Relaxed crystal structures

DyAgAs2 (P4/nmm), relaxed in r2SCAN:
{"group": "P4/nmm", "origin": 2, "cell": {"a": 3.947, "c": 10.448}, "sites": [["Dy", "2c", 0.25, 0.25, 0.2771], ["Ag", "2a", 0.75, 0.25, 0], ["As", "2b", 0.75, 0.25, 0.5], ["As", "2c", 0.25, 0.25, 0.8144]]}

SmAgAs2 (P4/nmm), relaxed in r2SCAN:
{"group": "P4/nmm", "origin": 2, "cell": {"a": 4.005, "c": 10.557}, "sites": [["Sm", "2c", 0.25, 0.25, 0.2749], ["Ag", "2a", 0.75, 0.25, 0], ["As", "2b", 0.75, 0.25, 0.5], ["As", "2c", 0.25, 0.25, 0.8206]]}

Li2BaAg (P4/nmm), relaxed in r2SCAN:
{"group": "P4/nmm", "origin": 2, "cell": {"a": 4.316, "c": 13.083}, "sites": [["Ba", "2c", 0.25, 0.25, 0.2505], ["Li", "2a", 0.75, 0.25, 0], ["Li", "2b", 0.75, 0.25, 0.5], ["Ag", "2c", 0.25, 0.25, 0.8682]]}

ThAgGeSb (P4/nmm), relaxed in r2SCAN:
{"group": "P4/nmm", "origin": 2, "cell": {"a": 4.233, "c": 10.872}, "sites": [["Th", "2c", 0.25, 0.25, 0.2873], ["Ag", "2a", 0.75, 0.25, 0], ["Ge", "2b", 0.75, 0.25, 0.5], ["Sb", "2c", 0.25, 0.25, 0.8189]]}

AcAgAs2 (P4/nmm), relaxed in r2SCAN:
{"group": "P4/nmm", "origin": 2, "cell": {"a": 4.184, "c": 11.133}, "sites": [["Ac", "2c", 0.25, 0.25, 0.268], ["Ag", "2a", 0.75, 0.25, 0], ["As", "2b", 0.75, 0.25, 0.5], ["As", "2c", 0.25, 0.25, 0.8389]]}

LaAgAs2 (P4/nmm), relaxed in PBEsol:
{"group": "P4/nmm", "origin": 2, "cell": {"a": 4.062, "c": 10.529}, "sites": [["La", "2c", 0.25, 0.25, 0.2681], ["Ag", "2a", 0.75, 0.25, 0], ["As", "2b", 0.75, 0.25, 0.5], ["As", "2c", 0.25, 0.25, 0.8294]]}

KAgTe2 (P4/nmm), relaxed in r2SCAN:
{"group": "P4/nmm", "origin": 2, "cell": {"a": 4.429, "c": 12.892}, "sites": [["K", "2c", 0.25, 0.25, 0.2685], ["Ag", "2a", 0.75, 0.25, 0], ["Te", "2b", 0.75, 0.25, 0.5], ["Te", "2c", 0.25, 0.25, 0.8599]]}
